Relaxed structures from a DFT study of an interstitial N2 molecule in amorphous InGaZnO4 of low density (4.75 g/cm³)

They can include metastable forms and reference structures, such as a clean host or a free molecule. Learned potentials proposed many of the starting structures, and made any amorphous part.

A periodic cell (Ga24In24N2O96Zn24), relaxed in r2SCAN:
170
Lattice="13.9184 0 0 0 13.9184 0 0 0 13.9184" pbc="T T T"
O 4.136 0.514 0.019
O 6.324 2.184 0.095
O 1.512 6.236 0.296
In 0.157 4.437 0.469
Ga 10.3 10.748 0.458
O 12.189 11.511 0.471
O 9.74 12.567 0.54
O 5.799 11.832 0.611
O 0.593 0.263 0.68
O 13.225 8.679 0.713
In 0.309 10.502 0.811
In 6.017 0.143 0.985
O 11.461 0.736 1.009
O 8.971 2.642 0.956
O 6.597 5.15 1.139
O 10.39 7.133 1.296
O 12.877 2.955 1.43
In 7.011 10.389 1.355
Ga 13.198 1.158 1.6
Zn 7.269 3.356 1.556
O 4.575 7.792 1.688
In 10.799 2.849 1.841
In 0.555 7.361 1.843
O 7.403 8.459 1.869
O 2.395 12.35 1.945
N 2.538 3.708 2.033
O 13.366 5.649 1.96
Zn 9.727 13.9 1.965
O 1.868 9.111 2.141
N 3.56 3.341 2.162
O 10.318 10.08 2.209
O 7.732 0.323 2.318
Zn 11.605 5.994 2.362
Zn 11.962 11.452 2.448
In 6.324 6.723 2.463
In 9.294 8.06 2.772
Ga 3.549 8.767 2.834
O 13.812 11.102 2.769
O 7.79 11.447 3.014
O 5.254 13.296 2.966
O 10.667 4.455 3.114
Ga 3.833 12.17 3.052
O 10.658 12.565 3.24
O 13.419 0.579 3.313
O 4.522 10.405 3.323
O 10.305 1.394 3.455
O 7.267 3.227 3.471
In 0.806 12.888 3.535
Ga 6.99 13.005 3.544
O 8.199 6.286 3.604
Ga 9.486 11.072 3.738
O 13.864 7.93 3.818
Zn 0.745 9.636 3.773
O 10.872 6.992 4.035
O 5.429 5.701 4.05
In 8.386 1.687 4.186
Ga 9.761 5.499 4.283
O 9.057 9.312 4.378
O 3.493 8.064 4.531
O 2.703 12.655 4.518
In 11.718 13.892 4.528
Zn 12.219 8.114 4.713
In 7.039 4.651 4.949
Ga 5.257 9.969 5.024
O 7.52 13.878 5.031
O 13.315 12.592 5.109
O 6.279 8.429 5.255
O 1.284 10.257 5.516
O 9.868 11.515 5.497
O 6.792 10.902 5.641
In 4.981 6.792 5.743
Ga 7.865 9.292 5.746
O 9.079 4.768 5.795
O 12.088 9.541 5.925
Ga 2.609 11.552 5.951
O 7.606 2.449 6.131
O 3.964 10.34 6.237
Zn 13.37 11.03 6.189
O 10.719 0.429 6.265
In 2.502 8.655 6.314
Ga 10.553 10.209 6.614
O 6.338 5.514 6.738
In 6.796 0.677 6.901
Zn 9.647 12.859 6.87
O 5.288 13.007 7.002
O 9.043 9.229 7.152
O 3.735 7.302 7.264
Ga 6.655 11.779 7.265
In 8.831 3.539 7.418
O 2.266 12.129 7.637
O 7.956 13.021 7.705
Zn 11.235 1.064 7.941
O 13.591 11.179 8.068
O 10.555 11.398 8.114
Zn 3.813 13.096 8.122
O 1.905 9.073 8.263
O 10.206 2.526 8.464
Zn 6.413 5.469 8.634
O 6.902 10.496 8.554
Ga 1.338 10.772 8.64
O 6.032 1.294 8.703
Zn 8.874 10.36 8.794
Zn 3.568 8.252 9.014
Zn 12.254 12.136 9.048
O 7.72 3.834 9.155
O 12.245 0.203 9.252
O 5.084 4.22 9.402
Ga 6.227 2.836 9.659
O 3.596 13.881 9.812
O 4.24 9.864 9.962
Zn 5.626 0.054 10.149
O 7.171 6.576 10.101
Ga 5.917 10.521 10.1
O 4.408 6.98 10.206
O 0.558 2.086 10.28
Zn 9.834 2.917 10.317
Zn 2.354 1.322 10.387
O 1.695 11.053 10.423
Ga 12.744 1.407 10.544
O 9.485 9.928 10.533
O 9.94 4.943 10.595
O 12.504 11.22 10.779
O 6.086 12.227 10.778
O 11.774 2.911 10.905
In 3.918 5.012 10.869
O 1.947 5.62 10.937
Zn 2.677 12.604 10.973
Ga 8.376 5.666 11.132
Ga 5.887 7.549 11.074
O 3.097 2.915 11.2
O 5.906 1.798 11.262
O 6.625 9.239 11.301
Ga 10.849 10.855 11.32
In 1.077 3.781 11.383
Zn 3.169 10.012 11.611
Zn 0.2 10.615 11.599
In 11.69 4.861 11.724
O 8.915 2.05 11.827
O 13.835 8.653 11.895
O 10.221 12.493 11.872
O 1.964 0.198 12.089
In 8.558 9.02 12.135
O 12.903 0.533 12.195
O 7.54 4.509 12.323
In 1.25 7.063 12.296
O 13.629 5.086 12.353
O 3.699 11.762 12.437
Ga 7.316 1.558 12.499
O 11.533 6.933 12.48
O 8.717 7.008 12.506
O 2.849 8.422 12.601
Zn 5.574 12.18 12.646
In 4.367 2.31 12.837
O 4.596 4.404 12.805
O 5.673 6.981 12.836
Ga 0.588 1.075 12.948
O 10.871 9.655 12.878
Zn 8.573 12.525 12.898
Ga 12.366 8.451 12.993
O 7.093 13.689 12.984
Zn 9.096 3.485 13.157
O 1.1 11.426 13.174
O 1.053 2.835 13.285
Ga 6.159 5.244 13.309
In 11.562 13.295 13.329
O 10.575 4.647 13.553
Ga 10.125 6.452 13.588
O 8.432 10.454 13.649
Zn 4.097 7.695 13.777
In 2.535 12.939 13.857

A periodic cell (Ga24In24N2O96Zn24), relaxed in HSE06:
170
Lattice="13.9184 0 0 0 13.9184 0 0 0 13.9184" pbc="T T T"
O 6.345 2.179 0.069
O 1.475 6.233 0.276
In 0.118 4.444 0.443
Ga 10.327 10.747 0.447
O 12.199 11.527 0.476
O 9.754 12.558 0.542
O 5.861 11.819 0.577
O 0.588 0.284 0.682
O 13.25 8.693 0.684
In 0.304 10.517 0.796
In 6.031 0.134 0.941
O 11.469 0.728 1.032
O 8.998 2.7 0.975
O 6.58 5.156 1.124
O 10.381 7.105 1.3
In 7.065 10.39 1.335
O 12.856 2.961 1.443
Ga 13.203 1.173 1.611
Zn 7.275 3.373 1.554
O 4.591 7.808 1.682
In 0.545 7.36 1.818
In 10.798 2.831 1.899
O 13.357 5.656 1.933
O 7.412 8.461 1.859
O 2.4 12.371 1.924
Zn 9.736 13.876 1.98
O 1.876 9.086 2.132
O 10.324 10.082 2.2
O 7.727 0.319 2.283
Zn 11.6 5.975 2.378
In 6.326 6.728 2.438
Zn 11.969 11.44 2.452
N 2.18 3.676 2.716
O 13.832 11.104 2.749
In 9.294 8.044 2.761
Ga 3.551 8.757 2.831
O 5.249 13.282 2.91
O 7.798 11.454 2.998
Ga 3.827 12.169 3.036
O 10.686 4.438 3.163
O 13.431 0.584 3.321
O 4.501 10.405 3.332
O 10.671 12.553 3.259
O 10.28 1.38 3.476
O 7.245 3.226 3.477
In 0.808 12.889 3.521
Ga 6.976 13.008 3.501
N 2.69 3.431 3.646
O 8.204 6.272 3.581
Zn 0.75 9.62 3.746
Ga 9.484 11.059 3.731
O 13.856 7.919 3.789
O 5.439 5.728 4.027
O 10.863 6.99 4.044
In 8.354 1.68 4.169
Ga 9.759 5.502 4.294
O 9.03 9.3 4.348
O 3.481 8.051 4.523
O 2.694 12.645 4.498
In 11.739 13.881 4.526
Zn 12.237 8.079 4.729
In 7.032 4.674 4.922
Ga 5.256 9.965 5.021
O 7.462 13.892 4.989
O 13.324 12.569 5.077
O 6.267 8.427 5.271
O 1.289 10.233 5.494
O 9.853 11.476 5.493
O 6.79 10.887 5.639
In 4.969 6.787 5.725
Ga 7.863 9.282 5.736
O 9.05 4.791 5.798
O 12.089 9.52 5.926
Ga 2.6 11.534 5.924
O 7.649 2.413 6.124
O 3.954 10.33 6.218
Zn 13.377 11.012 6.177
O 10.795 0.38 6.281
In 2.508 8.649 6.303
Ga 10.554 10.182 6.607
O 6.308 5.497 6.707
In 6.795 0.67 6.88
Zn 9.685 12.834 6.868
O 5.3 13.004 7.011
O 9.047 9.199 7.134
O 3.719 7.283 7.237
Ga 6.674 11.785 7.248
In 8.838 3.533 7.391
O 2.268 12.124 7.603
O 7.972 13.033 7.655
Zn 11.284 1.114 7.924
O 13.612 11.191 8.05
O 10.566 11.373 8.098
Zn 3.789 13.126 8.082
O 1.912 9.072 8.242
O 10.235 2.565 8.427
O 6.927 10.515 8.544
Zn 6.415 5.447 8.611
Ga 1.351 10.77 8.62
O 6.02 1.284 8.67
Zn 8.894 10.328 8.785
Zn 3.573 8.226 8.995
Zn 12.276 12.145 9.034
O 7.709 3.81 9.103
O 12.265 0.222 9.246
O 5.075 4.204 9.382
Ga 6.219 2.823 9.619
O 3.578 13.886 9.789
O 4.265 9.828 9.955
Zn 5.609 0.054 10.126
O 7.182 6.563 10.081
Ga 5.927 10.513 10.075
O 4.421 6.956 10.194
O 0.56 2.105 10.288
Zn 9.846 2.938 10.289
Zn 2.353 1.335 10.389
O 1.716 11.054 10.399
Ga 12.748 1.418 10.548
O 9.506 9.946 10.538
O 9.953 4.971 10.551
In 3.923 4.998 10.848
O 12.517 11.212 10.754
O 6.062 12.218 10.753
O 11.774 2.923 10.882
O 1.962 5.611 10.954
Ga 5.901 7.54 11.046
Zn 2.676 12.613 10.97
Ga 8.403 5.693 11.124
O 5.916 1.8 11.234
O 3.098 2.914 11.223
O 6.646 9.229 11.265
Ga 10.873 10.866 11.323
In 1.083 3.785 11.394
Zn 3.186 10.015 11.594
Zn 0.22 10.618 11.574
In 11.692 4.877 11.681
O 8.916 2.075 11.811
O 13.875 8.647 11.878
O 10.261 12.502 11.89
O 1.95 0.199 12.091
In 8.563 9.034 12.107
O 12.895 0.558 12.208
O 7.581 4.546 12.325
O 13.616 5.067 12.328
In 1.289 7.072 12.29
O 3.694 11.769 12.435
Ga 7.324 1.561 12.466
O 8.759 7.042 12.477
O 11.561 6.95 12.462
O 2.88 8.421 12.59
Zn 5.575 12.167 12.624
In 4.398 2.321 12.827
O 4.637 4.402 12.762
O 5.703 6.99 12.813
O 10.918 9.673 12.869
Zn 8.602 12.54 12.897
O 7.112 13.695 12.95
Ga 0.585 1.088 12.952
Ga 12.4 8.46 12.961
Zn 9.126 3.49 13.155
O 1.1 11.432 13.17
O 1.029 2.849 13.29
Ga 6.181 5.253 13.287
In 11.578 13.307 13.349
O 10.591 4.677 13.495
Ga 10.157 6.473 13.566
O 8.469 10.44 13.631
Zn 4.146 7.716 13.763
In 2.538 12.949 13.844
O 4.154 0.522 13.907
